Relaxed structures: IrIn5

Films of IrIn5 with (100) faces were cut to different thicknesses. Each has the bulk's composition, and bare surfaces. The in-plane lattice was held at the bulk's, and all atoms relaxed.

The (100) surface of IrIn5 (I4/mcm), 3.5 Å film, relaxed in r2SCAN (VASP):
12
Lattice="10.6189 0 0 0 7.1704 0 0 0 15.1541" pbc="T T F"
In 3.673 1.302 6.461
In 6.946 1.302 6.461
In 1.637 5.868 6.461
In 8.982 5.868 6.461
In 0 3.585 7.577
Ir 2.655 3.585 7.577
In 5.309 3.585 7.577
Ir 7.964 3.585 7.577
In 1.637 1.302 8.693
In 8.982 1.302 8.693
In 3.673 5.868 8.693
In 6.946 5.868 8.693

The (100) surface of IrIn5 (I4/mcm), 3.5 Å film, relaxed in PBEsol (VASP):
12
Lattice="10.6587 0 0 0 7.0646 0 0 0 15.1541" pbc="T T F"
In 3.706 1.258 6.49
In 6.953 1.258 6.49
In 1.624 5.807 6.49
In 9.035 5.807 6.49
In 0 3.532 7.577
Ir 2.665 3.532 7.577
In 5.329 3.532 7.577
Ir 7.994 3.532 7.577
In 1.624 1.258 8.664
In 9.035 1.258 8.664
In 3.706 5.807 8.664
In 6.953 5.807 8.664

The (100) surface of IrIn5 (I4/mcm), 7.1 Å film, relaxed in r2SCAN (VASP):
24
Lattice="10.6189 0 0 0 7.1704 0 0 0 18.6851" pbc="T T F"
In 3.229 1.389 6.194
In 7.389 1.389 6.194
In 2.08 5.782 6.194
In 8.539 5.782 6.194
In 0 3.512 7.23
In 5.309 3.659 7.23
Ir 2.655 3.585 7.65
Ir 7.964 3.585 7.65
In 1.479 1.048 8.714
In 9.14 1.048 8.714
In 3.831 6.123 8.714
In 6.788 6.123 8.714
In 3.831 2.538 9.971
In 6.788 2.538 9.971
In 1.479 4.633 9.971
In 9.14 4.633 9.971
Ir 2.655 0 11.035
Ir 7.964 0 11.035
In 5.309 0.074 11.455
In 0 7.097 11.455
In 2.08 2.197 12.491
In 8.539 2.197 12.491
In 3.229 4.974 12.491
In 7.389 4.974 12.491

The (100) surface of IrIn5 (I4/mcm), 7.1 Å film, relaxed in PBEsol (VASP):
24
Lattice="10.6587 0 0 0 7.0646 0 0 0 18.6851" pbc="T T F"
In 3.637 1.227 6.542
In 7.022 1.227 6.542
In 1.692 5.837 6.542
In 8.966 5.837 6.542
In 0 3.354 7.171
In 5.329 3.71 7.171
Ir 2.665 3.532 7.774
Ir 7.994 3.532 7.774
In 1.431 1.146 8.75
In 9.227 1.146 8.75
In 3.898 5.919 8.75
In 6.761 5.919 8.75
In 3.898 2.387 9.935
In 6.761 2.387 9.935
In 1.431 4.678 9.935
In 9.227 4.678 9.935
Ir 2.665 0 10.911
Ir 7.994 0 10.911
In 5.329 0.178 11.514
In 0 6.886 11.514
In 1.692 2.305 12.144
In 8.966 2.305 12.144
In 3.637 4.76 12.144
In 7.022 4.76 12.144

The (100) surface of IrIn5 (I4/mcm), 10.6 Å film, relaxed in r2SCAN (VASP):
36
Lattice="10.6189 0 0 0 7.1704 0 0 0 22.216" pbc="T T F"
In 3.466 1.357 6.289
In 7.153 1.357 6.289
In 1.843 5.813 6.289
In 8.776 5.813 6.289
In 0 3.45 7.291
In 5.309 3.721 7.291
Ir 2.655 3.585 7.726
Ir 7.964 3.585 7.726
In 1.51 1.067 8.631
In 9.109 1.067 8.631
In 3.8 6.103 8.631
In 6.819 6.103 8.631
In 3.802 2.482 10.02
In 6.817 2.482 10.02
In 1.507 4.688 10.02
In 9.112 4.688 10.02
In 0 0 11.108
Ir 2.655 0 11.108
In 5.309 0 11.108
Ir 7.964 0 11.108
In 1.507 2.482 12.196
In 9.112 2.482 12.196
In 3.802 4.688 12.196
In 6.817 4.688 12.196
In 3.8 1.067 13.585
In 6.819 1.067 13.585
In 1.51 6.103 13.585
In 9.109 6.103 13.585
Ir 2.655 3.585 14.49
Ir 7.964 3.585 14.49
In 5.309 3.45 14.925
In 0 3.721 14.925
In 1.843 1.357 15.927
In 8.776 1.357 15.927
In 3.466 5.813 15.927
In 7.153 5.813 15.927

The (100) surface of IrIn5 (I4/mcm), 10.6 Å film, relaxed in PBEsol (VASP):
36
Lattice="10.6587 0 0 0 7.0646 0 0 0 22.216" pbc="T T F"
In 3.601 1.27 6.454
In 7.057 1.27 6.454
In 1.728 5.795 6.454
In 8.931 5.795 6.454
In 0 3.368 7.273
In 5.329 3.697 7.273
Ir 2.665 3.532 7.768
Ir 7.994 3.532 7.768
In 1.501 1.087 8.687
In 9.158 1.087 8.687
In 3.829 5.977 8.687
In 6.83 5.977 8.687
In 3.841 2.453 10.024
In 6.818 2.453 10.024
In 1.488 4.612 10.024
In 9.171 4.612 10.024
In 0 0 11.108
Ir 2.665 0 11.108
In 5.329 0 11.108
Ir 7.994 0 11.108
In 1.488 2.453 12.192
In 9.171 2.453 12.192
In 3.841 4.612 12.192
In 6.818 4.612 12.192
In 3.829 1.087 13.529
In 6.83 1.087 13.529
In 1.501 5.977 13.529
In 9.158 5.977 13.529
Ir 2.665 3.532 14.448
Ir 7.994 3.532 14.448
In 5.329 3.368 14.943
In 0 3.697 14.943
In 1.728 1.27 15.762
In 8.931 1.27 15.762
In 3.601 5.795 15.762
In 7.057 5.795 15.762
